Relaxed structures from a DFT study of NH on S's site in free-standing monolayer 1T-SnS2

They can include metastable forms and reference structures, such as a clean host or a free molecule. Learned potentials proposed many of the starting structures, and made any amorphous part.

A slab (HNS71Sn36, charge +2), relaxed in r2SCAN+rVV10:
109
Lattice="21.931 0 0 -10.9655 18.9928 0 0 0 19" pbc="T T F"
S 1.075 1.231 7.643
S 20.86 1.231 7.641
S 0 4.471 7.896
S 3.616 4.198 7.966
S 7.302 4.212 8.021
S 10.965 4.22 8.047
S 14.628 4.212 8.018
S 18.316 4.198 7.963
S 5.401 0.982 8.132
S 9.126 1.044 8.075
S 12.804 1.045 8.073
S 16.53 0.981 8.127
S 5.476 7.395 8.055
S 9.137 7.399 8.063
S 12.794 7.4 8.062
S 16.455 7.396 8.053
S -1.836 7.458 8.061
S 1.837 7.458 8.062
S -3.667 10.587 8.118
S 0 10.581 8.124
S 3.667 10.586 8.118
S 7.314 10.574 8.121
S 10.965 10.579 8.124
S 14.617 10.574 8.121
S -1.837 13.732 8.148
S 1.836 13.731 8.147
S -0.001 16.875 8.128
S -5.508 13.748 8.161
S 5.508 13.747 8.159
S 9.147 13.755 8.181
S 12.785 13.756 8.183
S -3.687 16.88 8.167
S 3.686 16.879 8.163
S -7.357 16.963 8.241
S 7.357 16.963 8.237
S 10.966 16.948 8.267
Sn -1.681 3.23 9.331
Sn 1.681 3.23 9.332
Sn 5.452 3.179 9.442
Sn 16.478 3.18 9.437
Sn 9.132 3.178 9.513
Sn 12.798 3.178 9.511
Sn -3.637 6.338 9.485
Sn 3.638 6.338 9.488
Sn 7.303 6.33 9.504
Sn 10.965 6.332 9.517
Sn 14.628 6.331 9.501
Sn 0 6.427 9.519
Sn 7.359 0.006 9.584
Sn 10.966 0.005 9.559
Sn 14.572 0.006 9.58
Sn -5.482 9.494 9.568
Sn -1.838 9.527 9.579
Sn 1.838 9.527 9.58
Sn 5.482 9.494 9.569
Sn 9.137 9.488 9.567
Sn 12.794 9.488 9.566
Sn 10.966 12.648 9.632
Sn -3.654 12.66 9.615
Sn 0 12.668 9.609
Sn 3.654 12.66 9.614
Sn 7.315 12.651 9.624
Sn 14.615 12.651 9.626
Sn -1.818 15.824 9.617
Sn 1.818 15.824 9.615
Sn 0 0.065 9.739
Sn -5.457 15.789 9.662
Sn 5.457 15.789 9.658
Sn 9.155 15.815 9.68
Sn 12.776 15.815 9.682
Sn -7.127 18.886 9.827
Sn 7.127 18.886 9.823
N 0 2.169 10.347
S 3.438 2.117 10.842
S 18.492 2.117 10.838
S -1.789 5.212 10.922
S 1.788 5.212 10.924
S 5.436 5.237 10.943
S 16.495 5.236 10.939
S 7.249 2.131 10.976
S 10.966 2.126 10.989
S 14.683 2.131 10.972
S 9.121 5.268 10.977
S 12.812 5.268 10.975
S -3.65 8.406 11.014
S 0 8.449 11.038
S 3.65 8.407 11.015
S 7.3 8.411 11.013
S 10.966 8.419 11.018
S 14.631 8.41 11.012
S -5.483 11.598 11.07
S -1.828 11.606 11.074
S 1.829 11.606 11.074
S 5.483 11.599 11.069
S 9.136 11.593 11.077
S 12.794 11.592 11.078
S -7.311 14.797 11.121
S -3.639 14.763 11.105
S 0.001 14.778 11.086
S 3.639 14.764 11.102
S 7.311 14.797 11.118
S 10.965 14.779 11.15
S -9.145 18.05 11.136
S -1.811 17.958 11.059
S 1.812 17.959 11.056
S 9.143 18.05 11.133
S -5.374 17.908 11.2
S 5.374 17.908 11.195
H 0 2.32 11.359

A slab (HNS71Sn36, charge +2), relaxed in r2SCAN+rVV10:
109
Lattice="21.931 0 0 -10.9655 18.9928 0 0 0 19" pbc="T T F"
S -0.091 4.218 7.629
S 3.708 4.197 7.668
S 7.432 4.264 7.705
S 18.11 4.28 7.675
S 1.831 7.408 7.74
S 1.868 0.931 7.784
S -1.861 7.402 7.771
S 5.501 7.394 7.795
S 9.154 7.404 7.834
S 12.78 7.387 7.85
S 16.406 7.412 7.813
S 9.118 1.037 7.922
S 12.802 1.042 7.937
S 16.492 1.038 7.939
S 10.981 4.208 7.868
S 14.582 4.209 7.863
S 10.956 10.548 7.873
S 14.612 10.548 7.86
S -3.66 10.561 7.857
S 0 10.574 7.851
S 3.665 10.578 7.867
S 7.311 10.567 7.885
S -5.474 13.714 7.897
S -1.824 13.736 7.915
S 1.84 13.739 7.928
S 5.499 13.75 7.947
S 9.132 13.734 7.93
S 12.786 13.675 7.873
S -7.298 16.847 7.909
S -3.669 16.897 7.948
S 0.005 16.885 7.949
S 10.964 16.884 7.942
S 5.379 1.039 7.966
S 20.271 1.067 8.02
S 3.682 16.888 7.967
S 7.355 16.921 7.994
Sn 1.776 3.193 8.911
Sn 5.657 3.261 9.037
Sn 19.88 3.296 9.001
Sn 3.647 6.349 9.19
Sn -0.007 6.368 9.169
Sn 18.228 6.382 9.234
Sn 9.181 3.16 9.329
Sn 16.379 3.167 9.326
Sn 10.967 6.336 9.321
Sn 14.597 6.34 9.311
Sn 7.332 6.365 9.26
Sn -1.829 9.514 9.296
Sn 1.828 9.514 9.29
Sn 5.48 9.508 9.319
Sn 9.134 9.497 9.338
Sn 12.786 9.491 9.334
Sn 16.439 9.503 9.318
Sn 14.63 12.627 9.348
Sn 12.791 15.719 9.346
Sn 12.783 3.163 9.37
Sn 10.951 12.627 9.363
Sn -3.65 12.656 9.359
Sn 0.005 12.67 9.37
Sn 3.661 12.674 9.388
Sn 7.314 12.665 9.392
Sn -5.479 15.791 9.395
Sn -1.822 15.824 9.41
Sn 1.836 15.828 9.425
Sn 5.497 15.836 9.447
Sn 9.164 15.818 9.436
Sn -7.365 18.873 9.417
Sn -3.654 18.979 9.423
Sn 0.007 18.982 9.407
Sn 3.664 18.986 9.42
Sn 18.306 0.007 9.466
Sn -10.806 18.93 9.462
N 1.037 1.835 10.514
S 1.789 5.15 10.54
S -1.778 5.184 10.618
S 5.41 5.173 10.643
S 16.477 5.286 10.744
S 0.004 8.385 10.72
S 3.632 8.376 10.733
S 10.946 2.122 10.848
S 7.217 2.179 10.75
S 18.353 2.216 10.75
S 9.095 5.273 10.76
S 12.787 5.284 10.805
S -3.633 8.404 10.759
S 7.276 8.397 10.781
S 10.953 8.423 10.799
S 14.626 8.426 10.788
S -5.471 11.572 10.814
S -1.822 11.579 10.812
S 1.826 11.572 10.817
S 5.477 11.581 10.836
S 9.128 11.57 10.838
S 12.795 11.58 10.815
S -7.304 14.714 10.833
S 14.628 2.131 10.852
S 10.974 14.712 10.856
S -3.657 14.761 10.859
S 0 14.76 10.871
S 3.662 14.766 10.889
S 7.333 14.783 10.895
S -9.111 17.72 10.895
S -1.834 17.949 10.884
S 1.833 17.946 10.888
S -5.512 17.961 10.88
S 5.507 17.967 10.912
S 9.23 18.028 10.914
S 2.793 1.834 10.968
H 0.565 2.141 11.371

A slab (HNS71Sn36), relaxed in r2SCAN+rVV10:
109
Lattice="21.931 0 0 -10.9655 18.9928 0 0 0 19" pbc="T T F"
S 1.863 1.035 7.802
S 20.068 1.035 7.801
S 0.001 4.262 7.802
S 5.499 1.058 7.921
S 16.432 1.058 7.921
S 3.658 4.222 7.898
S 14.618 4.223 7.95
S 18.274 4.223 7.897
S -1.838 7.399 7.921
S 1.839 7.399 7.921
S 5.486 7.388 7.95
S 16.446 7.388 7.95
S 9.139 13.714 7.95
S 12.793 13.714 7.95
S -7.304 16.867 7.921
S 7.305 16.867 7.921
S 10.966 16.879 7.897
S 9.142 1.057 7.964
S 12.79 1.057 7.964
S 7.313 4.223 7.95
S 10.966 4.221 7.967
S 9.14 7.387 7.964
S 12.792 7.387 7.964
S 10.966 10.55 7.964
S -3.658 10.554 7.964
S 0 10.557 7.958
S 3.658 10.554 7.964
S 7.311 10.552 7.967
S 14.621 10.552 7.967
S -5.482 13.714 7.964
S -1.828 13.717 7.971
S 1.828 13.717 7.97
S 5.482 13.714 7.964
S -3.651 16.88 7.958
S 0 16.883 7.971
S 3.651 16.88 7.957
Sn 3.648 0.005 9.344
Sn 18.284 0.005 9.343
Sn 0 0.086 9.282
Sn -1.753 3.123 9.282
Sn 1.754 3.123 9.283
Sn 0 6.322 9.344
Sn 7.306 0.002 9.417
Sn 10.966 0.002 9.435
Sn 14.626 0.002 9.417
Sn 5.456 3.167 9.386
Sn 9.131 3.167 9.427
Sn 12.801 3.167 9.427
Sn 16.476 3.167 9.386
Sn -3.642 6.307 9.386
Sn 3.643 6.307 9.386
Sn 7.305 6.328 9.418
Sn 10.966 6.33 9.43
Sn 14.627 6.328 9.418
Sn -5.48 9.489 9.427
Sn -1.826 9.491 9.417
Sn 1.827 9.491 9.417
Sn 5.48 9.489 9.427
Sn 9.137 9.497 9.43
Sn 12.794 9.497 9.43
Sn -7.315 12.668 9.427
Sn -3.656 12.661 9.435
Sn 0 12.66 9.434
Sn 3.657 12.661 9.435
Sn 7.316 12.668 9.427
Sn 10.966 12.669 9.418
Sn -5.487 15.831 9.417
Sn -1.829 15.829 9.434
Sn 1.83 15.829 9.434
Sn 5.487 15.831 9.417
Sn -9.152 15.85 9.386
Sn 9.153 15.85 9.385
N 0 2.11 10.176
S 3.57 2.105 10.805
S 18.362 2.105 10.804
S -1.78 5.204 10.804
S 1.781 5.204 10.804
S -9.176 18.015 10.804
S 9.177 18.015 10.804
S 7.277 2.114 10.875
S 10.966 2.114 10.895
S 14.655 2.114 10.875
S 5.46 5.263 10.867
S 9.13 5.275 10.892
S 12.802 5.275 10.892
S 16.472 5.262 10.867
S -3.641 8.41 10.875
S 0 8.41 10.859
S 3.642 8.41 10.875
S 7.306 8.435 10.892
S 10.966 8.442 10.897
S 14.626 8.435 10.892
S -5.485 11.605 10.895
S -1.827 11.597 10.895
S 1.828 11.597 10.895
S 5.486 11.605 10.895
S 9.141 11.615 10.892
S 12.79 11.615 10.892
S -7.33 14.8 10.875
S -3.663 14.777 10.895
S 0 14.772 10.9
S 3.664 14.777 10.894
S 7.331 14.8 10.875
S 10.966 14.8 10.866
S -1.835 17.943 10.895
S 1.836 17.943 10.894
S -5.51 17.953 10.859
S 5.51 17.954 10.858
H 0 2.11 11.199

A slab (HNS71Sn36, charge +1, net moment 1 μB), relaxed in r2SCAN+rVV10:
109
Lattice="21.931 0 0 -10.9655 18.9928 0 0 0 19" pbc="T T F"
S 1.869 1.033 7.803
S 20.065 1.033 7.802
S 0.001 4.267 7.802
S 16.417 1.056 7.95
S 3.667 4.227 7.918
S 18.265 4.226 7.915
S -1.843 7.412 7.947
S 1.845 7.413 7.949
S -7.295 16.856 7.949
S 7.296 16.855 7.949
S 10.966 16.871 7.916
S 5.515 1.057 7.951
S 9.151 1.061 8.03
S 12.781 1.061 8.029
S 7.326 4.226 8.006
S 10.965 4.224 8.039
S 14.606 4.226 8.003
S 5.496 7.396 8.004
S 9.144 7.389 8.037
S 12.787 7.389 8.035
S 16.437 7.396 8
S 7.313 10.55 8.037
S 10.965 10.545 8.034
S -3.665 10.56 8.023
S 0.001 10.567 8.013
S 3.667 10.56 8.027
S 14.618 10.55 8.034
S -5.481 13.705 8.024
S -1.829 13.717 8.042
S 1.831 13.717 8.043
S 5.482 13.704 8.027
S 9.136 13.702 8.002
S 12.796 13.702 8.001
S -3.642 16.876 8.016
S 0.001 16.886 8.045
S 3.643 16.876 8.016
Sn 3.648 0.005 9.35
Sn 18.285 0.005 9.348
Sn 0.001 0.089 9.281
Sn -1.75 3.122 9.28
Sn 1.752 3.122 9.282
Sn 0.001 6.322 9.347
Sn 5.456 3.165 9.415
Sn 16.476 3.165 9.413
Sn -3.64 6.308 9.41
Sn 3.642 6.308 9.414
Sn -9.15 15.852 9.412
Sn 9.152 15.852 9.412
Sn 7.308 -0.001 9.471
Sn 14.625 -0.001 9.469
Sn 9.132 3.167 9.505
Sn 12.8 3.167 9.503
Sn 7.309 6.33 9.482
Sn 10.966 6.333 9.508
Sn 14.624 6.33 9.478
Sn -5.48 9.491 9.499
Sn -1.824 9.494 9.465
Sn 1.825 9.495 9.467
Sn 5.481 9.491 9.503
Sn 9.14 9.496 9.508
Sn 12.792 9.496 9.505
Sn -7.313 12.667 9.499
Sn -3.652 12.664 9.512
Sn 0.001 12.663 9.505
Sn 3.654 12.664 9.515
Sn 7.315 12.667 9.501
Sn 10.966 12.665 9.478
Sn -5.483 15.831 9.467
Sn -1.826 15.827 9.507
Sn 1.827 15.827 9.508
Sn 5.484 15.831 9.468
Sn 0.001 18.991 9.517
N 0.001 2.111 10.175
S 3.558 2.105 10.821
S 18.374 2.106 10.819
S -1.774 5.195 10.817
S 1.774 5.195 10.819
S -9.182 18.025 10.819
S 9.183 18.025 10.819
S 7.261 2.114 10.93
S 14.671 2.114 10.929
S 5.449 5.257 10.911
S 16.483 5.257 10.907
S -3.633 8.397 10.924
S 0 8.39 10.897
S 3.633 8.398 10.928
S -7.337 14.813 10.926
S 7.339 14.814 10.927
S 10.966 14.812 10.907
S -5.527 17.963 10.9
S 5.529 17.964 10.9
S 10.967 2.112 10.972
S 9.126 5.274 10.966
S 12.808 5.274 10.964
S 7.302 8.432 10.965
S 10.967 8.442 10.977
S 14.631 8.432 10.961
S -5.483 11.606 10.966
S -1.825 11.587 10.962
S 1.825 11.588 10.963
S 5.484 11.607 10.97
S 9.143 11.62 10.963
S 12.79 11.62 10.962
S -3.67 14.784 10.963
S 0 14.772 10.975
S 3.671 14.785 10.965
S -1.845 17.945 10.966
S 1.847 17.945 10.966
H 0 2.111 11.198

A slab (HNS71Sn36), relaxed in HSE06:
109
Lattice="21.9573 0 0 -10.9787 19.0156 0 0 0 19" pbc="T T F"
S 1.864 1.036 7.814
S 20.094 1.036 7.814
S 0 4.266 7.814
S 5.503 1.059 7.93
S 16.455 1.059 7.93
S 3.659 4.226 7.908
S 18.299 4.225 7.908
S -1.839 7.405 7.93
S 1.839 7.405 7.93
S -7.315 16.89 7.931
S 7.315 16.89 7.931
S 10.979 16.904 7.909
S 9.151 1.057 7.968
S 12.806 1.057 7.968
S 7.32 4.227 7.954
S 10.979 4.225 7.969
S 14.637 4.227 7.954
S 5.491 7.396 7.955
S 9.15 7.396 7.966
S 12.808 7.396 7.965
S 16.467 7.395 7.954
S -3.661 10.566 7.968
S 0 10.568 7.963
S 3.662 10.566 7.969
S 7.318 10.565 7.97
S 10.979 10.563 7.966
S 14.639 10.565 7.969
S -5.489 13.731 7.969
S -1.83 13.733 7.974
S 1.831 13.733 7.975
S 5.489 13.731 7.969
S 9.149 13.732 7.956
S 12.808 13.732 7.955
S -3.657 16.901 7.963
S 0 16.903 7.974
S 3.657 16.901 7.963
Sn 3.651 0.005 9.341
Sn 18.306 0.005 9.34
Sn 0 0.089 9.283
Sn -1.753 3.125 9.282
Sn 1.753 3.125 9.28
Sn 0 6.329 9.34
Sn 7.314 0.002 9.407
Sn 10.979 0.002 9.422
Sn 14.644 0.002 9.408
Sn 5.462 3.171 9.378
Sn 9.141 3.171 9.414
Sn 12.816 3.171 9.414
Sn 16.496 3.171 9.377
Sn -3.647 6.314 9.378
Sn 3.647 6.314 9.378
Sn 7.313 6.335 9.405
Sn 10.979 6.338 9.415
Sn 14.644 6.335 9.405
Sn -5.487 9.501 9.415
Sn -1.829 9.502 9.408
Sn 1.829 9.502 9.408
Sn 5.487 9.501 9.415
Sn 9.148 9.508 9.416
Sn 12.809 9.508 9.415
Sn -7.324 12.683 9.415
Sn -3.661 12.676 9.423
Sn 0 12.675 9.423
Sn 3.661 12.676 9.424
Sn 7.324 12.683 9.416
Sn 10.979 12.684 9.406
Sn -1.831 15.847 9.422
Sn 1.832 15.847 9.422
Sn 5.494 15.85 9.409
Sn -9.164 15.87 9.378
Sn -5.494 15.85 9.408
Sn 9.164 15.87 9.379
N 0 2.113 10.167
S 3.575 2.109 10.784
S 7.287 2.117 10.849
S 14.671 2.117 10.849
S 18.382 2.108 10.785
S -1.784 5.211 10.785
S 1.784 5.211 10.784
S 5.467 5.269 10.842
S 16.49 5.269 10.841
S -3.647 8.421 10.849
S 0 8.422 10.836
S 3.647 8.421 10.849
S -7.339 14.816 10.85
S 10.979 14.816 10.843
S -9.187 18.035 10.785
S -5.514 17.974 10.836
S 5.515 17.974 10.836
S 9.187 18.035 10.785
S 10.979 2.117 10.866
S 9.141 5.282 10.863
S 12.816 5.282 10.863
S 7.315 8.445 10.863
S 14.643 8.445 10.863
S 10.979 8.451 10.866
S -5.492 11.619 10.867
S -1.83 11.612 10.868
S 1.83 11.612 10.868
S 5.492 11.619 10.868
S 9.152 11.627 10.864
S 12.805 11.627 10.864
S -3.667 14.794 10.868
S 0 14.79 10.872
S 3.667 14.794 10.868
S 7.339 14.816 10.85
S -1.837 17.964 10.867
S 1.837 17.964 10.867
H 0.002 2.114 11.186

A slab (HNS71Sn36, charge -1, net moment 1 μB), relaxed in r2SCAN+rVV10:
109
Lattice="21.931 0 0 -10.9655 18.9928 0 0 0 19" pbc="T T F"
S 1.86 1.038 7.8
S 20.08 1.041 7.802
S 0 4.256 7.8
S 5.515 1.065 7.933
S 16.424 1.065 7.93
S 3.666 4.227 7.906
S 18.275 4.226 7.907
S -1.844 7.408 7.932
S 1.852 7.408 7.932
S -7.298 16.858 7.931
S 7.307 16.857 7.929
S 10.969 16.88 7.905
S 9.137 1.064 7.983
S 12.8 1.064 7.981
S 7.319 4.216 7.97
S 10.968 4.224 7.991
S 14.619 4.217 7.967
S 5.483 7.395 7.968
S 9.153 7.394 7.988
S 12.786 7.394 7.988
S 16.455 7.396 7.967
S -3.655 10.547 7.98
S 3.663 10.546 7.98
S 10.969 10.541 7.987
S 0.004 10.56 7.973
S 7.315 10.552 7.989
S 14.623 10.553 7.988
S -5.486 13.72 7.98
S -1.815 13.724 7.988
S 1.823 13.724 7.987
S 5.494 13.719 7.979
S 9.134 13.718 7.965
S 12.805 13.718 7.965
S -3.645 16.882 7.975
S 0.004 16.875 7.989
S 3.653 16.882 7.973
Sn 0.004 0.09 9.288
Sn -1.75 3.124 9.288
Sn 1.755 3.124 9.277
Sn 3.65 0.007 9.353
Sn 7.308 0.004 9.436
Sn 14.63 0.004 9.434
Sn 18.287 0.007 9.35
Sn 5.458 3.167 9.402
Sn 12.804 3.169 9.449
Sn 16.48 3.168 9.398
Sn -3.638 6.309 9.399
Sn 0.004 6.323 9.354
Sn 3.645 6.308 9.402
Sn 7.308 6.329 9.441
Sn 14.631 6.33 9.441
Sn -5.476 9.492 9.447
Sn -1.823 9.493 9.432
Sn 1.83 9.493 9.432
Sn 5.483 9.492 9.449
Sn -7.311 12.671 9.446
Sn 7.319 12.671 9.446
Sn 10.969 12.672 9.439
Sn -5.483 15.833 9.433
Sn 5.491 15.833 9.432
Sn -9.149 15.853 9.396
Sn 9.156 15.855 9.396
Sn 10.969 0.004 9.455
Sn 9.134 3.168 9.451
Sn 10.969 6.332 9.458
Sn 9.141 9.499 9.456
Sn 12.798 9.5 9.456
Sn -3.652 12.663 9.454
Sn 0.004 12.662 9.453
Sn 3.66 12.663 9.453
Sn -1.825 15.831 9.454
Sn 1.833 15.83 9.454
N 0.005 2.114 10.178
S 3.567 2.118 10.813
S 18.367 2.117 10.815
S -1.784 5.198 10.816
S 1.791 5.196 10.813
S -9.183 18.013 10.815
S 9.19 18.013 10.814
S 7.277 2.115 10.895
S 10.97 2.125 10.92
S 14.662 2.116 10.892
S 5.45 5.257 10.887
S 9.14 5.272 10.92
S 12.798 5.271 10.919
S 16.488 5.257 10.885
S -3.636 8.411 10.892
S 0.004 8.42 10.874
S 3.643 8.411 10.893
S 7.307 8.446 10.918
S 10.969 8.444 10.925
S 14.631 8.447 10.918
S -5.49 11.603 10.918
S -1.815 11.592 10.915
S 1.823 11.593 10.915
S 5.498 11.603 10.917
S 9.136 11.614 10.917
S 12.802 11.614 10.917
S -7.328 14.804 10.891
S -3.661 14.79 10.916
S 0.004 14.774 10.921
S 3.669 14.79 10.914
S 7.335 14.805 10.89
S 10.969 14.816 10.883
S -1.841 17.94 10.917
S 1.85 17.94 10.916
S -5.5 17.951 10.876
S 5.508 17.952 10.873
H 0.01 2.114 11.2

A slab (HNS71Sn36, charge -1, net moment 1 μB), relaxed in r2SCAN+rVV10:
109
Lattice="21.931 0 0 -10.9655 18.9928 0 0 0 19" pbc="T T F"
S 1.853 1.043 7.8
S 20.075 1.043 7.799
S -0.001 4.255 7.8
S 5.506 1.067 7.923
S 16.422 1.066 7.922
S 3.657 4.225 7.902
S 18.272 4.225 7.901
S -1.848 7.407 7.923
S 1.845 7.407 7.923
S -7.307 16.86 7.922
S 7.303 16.86 7.922
S 10.965 16.882 7.9
S 9.131 1.065 7.963
S 12.797 1.065 7.963
S 7.31 4.215 7.953
S 10.965 4.223 7.969
S 14.617 4.215 7.952
S 5.475 7.395 7.953
S 9.146 7.395 7.966
S 12.782 7.394 7.965
S 16.453 7.395 7.952
S -3.66 10.546 7.963
S 3.656 10.546 7.964
S 10.963 10.543 7.965
S -0.001 10.558 7.958
S 7.309 10.554 7.969
S 14.62 10.554 7.968
S -5.492 13.722 7.963
S -1.821 13.725 7.968
S 1.818 13.725 7.968
S 5.489 13.722 7.963
S 9.128 13.722 7.951
S 12.8 13.723 7.951
S -3.653 16.883 7.958
S -0.002 16.876 7.968
S 3.651 16.883 7.957
Sn 3.645 0.008 9.348
Sn 18.283 0.008 9.347
Sn -0.002 0.09 9.283
Sn -1.753 3.125 9.283
Sn 1.751 3.125 9.286
Sn -0.002 6.323 9.348
Sn 7.303 0.005 9.42
Sn 10.964 0.005 9.435
Sn 14.625 0.005 9.419
Sn 5.453 3.169 9.392
Sn 9.129 3.169 9.43
Sn 12.8 3.169 9.43
Sn 16.475 3.169 9.391
Sn -3.643 6.309 9.391
Sn 3.64 6.309 9.392
Sn 7.302 6.33 9.423
Sn 10.964 6.333 9.433
Sn 14.626 6.33 9.422
Sn -5.481 9.492 9.43
Sn -1.828 9.494 9.42
Sn 1.825 9.494 9.42
Sn 5.478 9.492 9.43
Sn 9.136 9.5 9.433
Sn 12.793 9.5 9.432
Sn -7.316 12.671 9.429
Sn -3.658 12.664 9.435
Sn -0.001 12.663 9.434
Sn 3.655 12.664 9.436
Sn 7.313 12.671 9.43
Sn 10.964 12.673 9.421
Sn -5.488 15.834 9.419
Sn -1.831 15.831 9.433
Sn 1.828 15.831 9.433
Sn 5.486 15.834 9.419
Sn -9.154 15.855 9.39
Sn 9.151 15.854 9.39
N -0.003 2.114 10.179
S 3.568 2.118 10.812
S 18.361 2.119 10.81
S -1.79 5.201 10.811
S 1.787 5.202 10.812
S -9.187 18.012 10.81
S 9.184 18.013 10.81
S 7.275 2.117 10.88
S 10.965 2.126 10.9
S 14.652 2.117 10.879
S 5.449 5.259 10.875
S 9.137 5.273 10.898
S 12.791 5.272 10.898
S 16.48 5.26 10.874
S -3.643 8.415 10.879
S -0.001 8.424 10.864
S 3.639 8.415 10.88
S 7.305 8.448 10.898
S 10.964 8.445 10.9
S 14.625 8.448 10.897
S -5.495 11.603 10.9
S -1.82 11.596 10.898
S 1.817 11.595 10.898
S 5.492 11.604 10.9
S 9.132 11.612 10.897
S 12.797 11.612 10.897
S -7.332 14.803 10.879
S -3.664 14.79 10.897
S -0.002 14.776 10.9
S 3.662 14.79 10.898
S 7.328 14.803 10.879
S 10.965 14.813 10.873
S -1.846 17.939 10.898
S 1.843 17.94 10.897
S -5.502 17.951 10.864
S 5.5 17.95 10.863
H -0.005 2.113 11.201

A slab (HNS71Sn36, charge -2), relaxed in r2SCAN+rVV10:
109
Lattice="21.931 0 0 -10.9655 18.9928 0 0 0 19" pbc="T T F"
S 1.857 1.044 7.801
S 20.068 1.031 7.805
S 0.008 4.274 7.806
S 5.5 1.045 7.932
S 16.427 1.067 7.932
S 3.637 4.241 7.905
S 18.253 4.24 7.903
S -1.843 7.408 7.933
S 1.841 7.388 7.929
S -7.288 16.881 7.932
S 7.321 16.879 7.928
S 10.945 16.898 7.904
S 12.789 1.042 7.976
S 9.136 1.065 7.978
S 7.329 4.237 7.961
S 10.942 4.24 7.978
S 14.635 4.239 7.958
S 5.481 7.396 7.963
S 9.139 7.374 7.975
S 12.787 7.397 7.977
S 16.446 7.376 7.96
S -3.64 10.57 7.978
S -0.021 10.574 7.973
S 3.674 10.568 7.976
S 7.288 10.57 7.979
S 10.983 10.566 7.976
S 14.599 10.572 7.979
S -5.486 13.722 7.98
S -1.827 13.701 7.985
S 1.823 13.725 7.987
S 5.483 13.701 7.976
S 9.134 13.723 7.963
S 12.794 13.701 7.962
S -3.674 16.899 7.972
S 0.018 16.898 7.984
S 3.63 16.898 7.971
Sn 0 0.094 9.287
Sn -1.757 3.131 9.284
Sn 1.751 3.128 9.288
Sn 3.644 0.012 9.356
Sn 7.302 0.009 9.436
Sn 14.622 0.01 9.433
Sn 18.28 0.012 9.355
Sn 5.454 3.174 9.401
Sn 9.128 3.173 9.444
Sn 12.796 3.175 9.442
Sn 16.471 3.175 9.397
Sn -3.647 6.316 9.399
Sn -0.003 6.331 9.357
Sn 3.64 6.314 9.399
Sn 7.302 6.335 9.435
Sn 10.962 6.338 9.446
Sn 14.623 6.336 9.433
Sn -5.484 9.498 9.445
Sn -1.83 9.499 9.436
Sn 1.824 9.5 9.434
Sn 5.477 9.497 9.444
Sn 9.134 9.505 9.446
Sn 12.791 9.505 9.446
Sn -7.317 12.676 9.446
Sn 7.313 12.676 9.444
Sn 10.963 12.677 9.435
Sn -5.489 15.838 9.436
Sn 5.483 15.838 9.434
Sn -9.154 15.857 9.402
Sn 9.15 15.859 9.398
Sn 10.961 0.009 9.453
Sn -3.66 12.67 9.455
Sn -0.003 12.668 9.455
Sn 3.654 12.669 9.453
Sn -1.832 15.836 9.455
Sn 1.825 15.836 9.454
N 0.004 2.114 10.177
S 3.538 2.109 10.82
S 18.347 2.112 10.815
S -1.788 5.221 10.816
S 1.777 5.206 10.817
S -9.191 18.049 10.82
S 9.178 18.027 10.816
S 7.295 2.11 10.898
S 10.941 2.114 10.918
S 14.674 2.111 10.894
S 5.451 5.29 10.887
S 9.128 5.281 10.911
S 12.796 5.304 10.913
S 16.473 5.267 10.883
S -3.623 8.402 10.897
S -0.022 8.408 10.88
S 3.654 8.406 10.895
S 7.281 8.434 10.915
S 10.982 8.438 10.918
S 14.602 8.433 10.915
S -5.493 11.636 10.92
S -1.829 11.602 10.918
S 1.821 11.625 10.919
S 5.485 11.612 10.916
S 9.134 11.646 10.915
S 12.788 11.622 10.912
S -7.312 14.795 10.899
S -3.689 14.777 10.921
S 0.018 14.768 10.926
S 3.641 14.779 10.918
S 7.346 14.801 10.894
S 10.941 14.803 10.887
S -5.515 17.962 10.878
S -1.843 17.974 10.92
S 1.836 17.951 10.916
S 5.505 17.984 10.878
H 0.007 2.11 11.199
